Relaxed structures from a DFT study of these cases:
- cleavage on the (001) plane of NbAl3 (I4/mmm); D022 structure
- the (001) surface of NbAl3 (I4/mmm); D022 structure, cut between atomic planes 2.14 Å apart, with Al outermost on one side and Nb and Al on the other

They can include metastable forms, forms that only their symmetry keeps from distorting, and reference structures, such as a clean host or a free molecule. Many lattices were held, and may come from another functional. Learned potentials proposed many of the starting structures, and made any amorphous part.

The crystal (NbAl3), relaxed in r2SCAN with the lattice free:
{"group": "I4/mmm", "cell": {"a": 3.832, "c": 8.572}, "sites": [["Al", "2b", 0, 0, 0.5], ["Al", "4d", 0, 0.5, 0.25], ["Nb", "2a", 0, 0, 0]]}

A slab (12 Al and 4 Nb atoms), relaxed in r2SCAN with the first 4 atoms held:
16
Lattice="3.8321 0 0 0 3.8321 0 0 0 27.5" pbc="T T F"
Al 1.916 0 12.679
Al 0 1.916 12.679
Al 0 0 14.822
Nb 1.916 1.916 14.822
Al 0 0 6.039
Nb 1.916 1.916 6.313
Al 1.916 0 8.357
Al 0 1.916 8.357
Al 1.916 1.916 10.463
Nb 0 0 10.572
Al 1.916 0 16.939
Al 0 1.916 16.939
Nb 0 0 19.131
Al 1.916 1.916 19.084
Al 1.916 0 21.216
Al 0 1.916 21.216

The crystal (NbAl3), relaxed in PBEsol with the lattice free:
{"group": "I4/mmm", "cell": {"a": 3.825, "c": 8.571}, "sites": [["Al", "2b", 0, 0, 0.5], ["Al", "4d", 0, 0.5, 0.25], ["Nb", "2a", 0, 0, 0]]}

The crystal (NbAl3), relaxed in RPBE with the lattice free:
{"group": "I4/mmm", "cell": {"a": 3.874, "c": 8.68}, "sites": [["Al", "2b", 0, 0, 0.5], ["Al", "4d", 0, 0.5, 0.25], ["Nb", "2a", 0, 0, 0]]}
